Relaxed crystal structures

Mg5V4O9 (Immm), relaxed in r2SCAN:
{"group": "Immm", "cell": {"a": 9.096, "b": 12.788, "c": 2.963}, "sites": [["V", "4f", 0.3318, 0.5, 0], ["V", "4g", 0, 0.1666, 0], ["Mg", "2d", 0.5, 0, 0.5], ["Mg", "8n", 0.335, 0.1665, 0], ["O", "2a", 0, 0, 0], ["O", "4e", 0.3399, 0, 0], ["O", "4g", 0, 0.3351, 0], ["O", "8n", 0.3265, 0.3313, 0]]}

Mg3V2O5 (P21/m), relaxed in r2SCAN:
{"group": "P2_1/m", "cell": {"a": 9.001, "b": 2.973, "c": 7.412, "beta": 105.81}, "sites": [["V", "2e", 0.0466, 0.25, 0.8467], ["V", "2e", 0.2491, 0.25, 0.2516], ["Mg", "2e", 0.4525, 0.25, 0.6522], ["Mg", "2e", 0.6497, 0.25, 0.0504], ["Mg", "2e", 0.8476, 0.25, 0.4464], ["O", "2e", 0.2529, 0.25, 0.7504], ["O", "2e", 0.4513, 0.25, 0.1478], ["O", "2e", 0.646, 0.25, 0.5411], ["O", "2e", 0.8459, 0.25, 0.9539], ["O", "2e", 0.0522, 0.25, 0.3617]]}

Mg3V2O5 (C2/m), relaxed in r2SCAN:
{"group": "C2/m", "cell": {"a": 25.895, "b": 2.957, "c": 5.253, "beta": 109.02}, "sites": [["Mg", "2a", 0, 0, 0], ["V", "4i", 0.6009, 0, -0.0033], ["V", "4i", 0.2, 0, -0.0022], ["Mg", "2d", 0, 0.5, 0.5], ["Mg", "4i", 0.0992, 0, 0.4937], ["Mg", "4i", 0.7, 0, 0.4986], ["O", "4i", 0.0485, 0, 0.7394], ["O", "4i", 0.249, 0, 0.7376], ["O", "4i", 0.4507, 0, 0.7513], ["O", "4i", 0.6487, 0, 0.7319], ["O", "4i", 0.8487, 0, 0.7395]]}

Mg3V2O5 (C2/m), relaxed in r2SCAN+U:
{"group": "C2/m", "cell": {"a": 26.022, "b": 2.974, "c": 5.253, "beta": 109.15}, "sites": [["Mg", "2a", 0, 0, 0], ["V", "4i", 0.6002, 0, -0.0025], ["V", "4i", 0.1998, 0, -0.0018], ["Mg", "2d", 0, 0.5, 0.5], ["Mg", "4i", 0.0991, 0, 0.495], ["Mg", "4i", 0.6999, 0, 0.4989], ["O", "4i", 0.0483, 0, 0.7398], ["O", "4i", 0.249, 0, 0.7376], ["O", "4i", 0.451, 0, 0.7501], ["O", "4i", 0.6485, 0, 0.7331], ["O", "4i", 0.849, 0, 0.739]]}

Mg3V2O5 (R-3m), relaxed in r2SCAN:
{"group": "R-3m", "cell": {"a": 2.975, "c": 37.256}, "sites": [["Mg", "3a", 0, 0, 0], ["Mg", "6c", 0, 0, 0.1993], ["V", "6c", 0, 0, 0.4004], ["O", "6c", 0, 0, 0.1023], ["O", "6c", 0, 0, 0.3015], ["O", "3b", 0, 0, 0.5]]}

Mg3V2O5 (P21/m), relaxed in r2SCAN:
{"group": "P2_1/m", "cell": {"a": 12.344, "b": 2.955, "c": 5.254, "beta": 97.41}, "sites": [["V", "2e", 0.7018, 0.25, 0.1454], ["V", "2e", 0.1, 0.25, 0.9522], ["Mg", "2e", 0.4984, 0.25, 0.7499], ["Mg", "2e", 0.8999, 0.25, 0.5486], ["Mg", "2e", 0.3017, 0.25, 0.3549], ["O", "2e", 0.7974, 0.25, 0.8335], ["O", "2e", 0.1975, 0.25, 0.641], ["O", "2e", 0.5991, 0.25, 0.4504], ["O", "2e", 0.0021, 0.25, 0.2615], ["O", "2e", 0.4035, 0.25, 0.0601]]}
